La2Mg5Si3 (P4mm)

La2Mg5Si3 was built from Sr2Mg5Si3 (P4mm; itself a constructed crystal) by replacing Sr by La.

Method
VASP relaxed the cell in r2SCAN, with PBE PAW potentials (Mg, Si, La), a 520 eV cutoff, Gaussian smearing of 0.1 eV. A copy was also relaxed with PBEsol (VASP) and the machine-learned potential PET-MAD-S 1.6.

Computing times, on virtual CPUs of a shared Intel Xeon server
Method | k-points | One run
r2SCAN (VASP) | 7×7×3 | 4.4 min on 1 CPU
PBEsol (VASP) | 7×7×3 | 1.7 min on 1 CPU
r2SCAN+D4 (VASP) | 7×7×3 | 6.1 min on 1 CPU
HSE06 (VASP) | 8×8×4 | 12 min on 16 CPUs
PET-MAD-S 1.6 | n/a | under 1 s on 1 CPU
One run is the wall time to compute the 10-atom cell from scratch, at fixed geometry with those k-points, plus any analysis of its bands, orbitals and charges, which differs between methods. HSE06 (VASP) takes its exact exchange from every second k-point along each axis.

Optical values are for the mean permittivity over polarisations, from direct transitions, broadened by 0.1 eV or more, and lack excitons, local fields and phonons. They have a k-mesh of their own (12×12×6), which can leave them a few per cent off. Free electrons have Gaussian fillings of 0.2 eV here, and an assumed damping of 0.1 eV. In tests on known metals, the reflectance of orange or red light was typically 5 points off, but up to 30 in coloured ones such as copper and gold. In tests on known crystals, the index and extinction at 193 nm were typically 0.1 off, and at times 0.6.

Structure
{"space_group": "P4mm (No. 99)", "abc_angstrom": [4.371, 4.371, 11.908], "angles": [90, 90, 90], "sites": [["Mg", "1a", 0, 0, 0.5954], ["Mg", "2c", 0, 0.5, 0.2351], ["Mg", "2c", 0, 0.5, 0.7611], ["Si", "1a", 0, 0, 0.3748], ["Si", "1b", 0.5, 0.5, 0.1002], ["Si", "1b", 0.5, 0.5, 0.9001], ["La", "1a", 0, 0, 0.9943], ["La", "1b", 0.5, 0.5, 0.4703]]}

Properties
Property | Method and value
Formation energy (eV/atom) | r2SCAN gives −0.420, PBEsol gives −0.390, PET-MAD-S 1.6 gives −0.438
Volume per atom (Å³) | r2SCAN gives 22.75, PBEsol gives 22.26, PET-MAD-S 1.6 gives 22.68
Reflectance at 589 nm (%) | r2SCAN gives 51.4, PBEsol gives 55.0
Refractive index at 589 nm | r2SCAN gives 3.43, PBEsol gives 3.36
Extinction coefficient at 193 nm | r2SCAN gives 2.09, PBEsol gives 2.10
Bulk modulus (GPa) | PET-MAD-S 1.6 gives 60

It has no band gap in r2SCAN. It has none in HSE06 either.

Stability
At 0 K, PET-MAD-S 1.6 finds no imaginary vibration in a supercell of 40 atoms.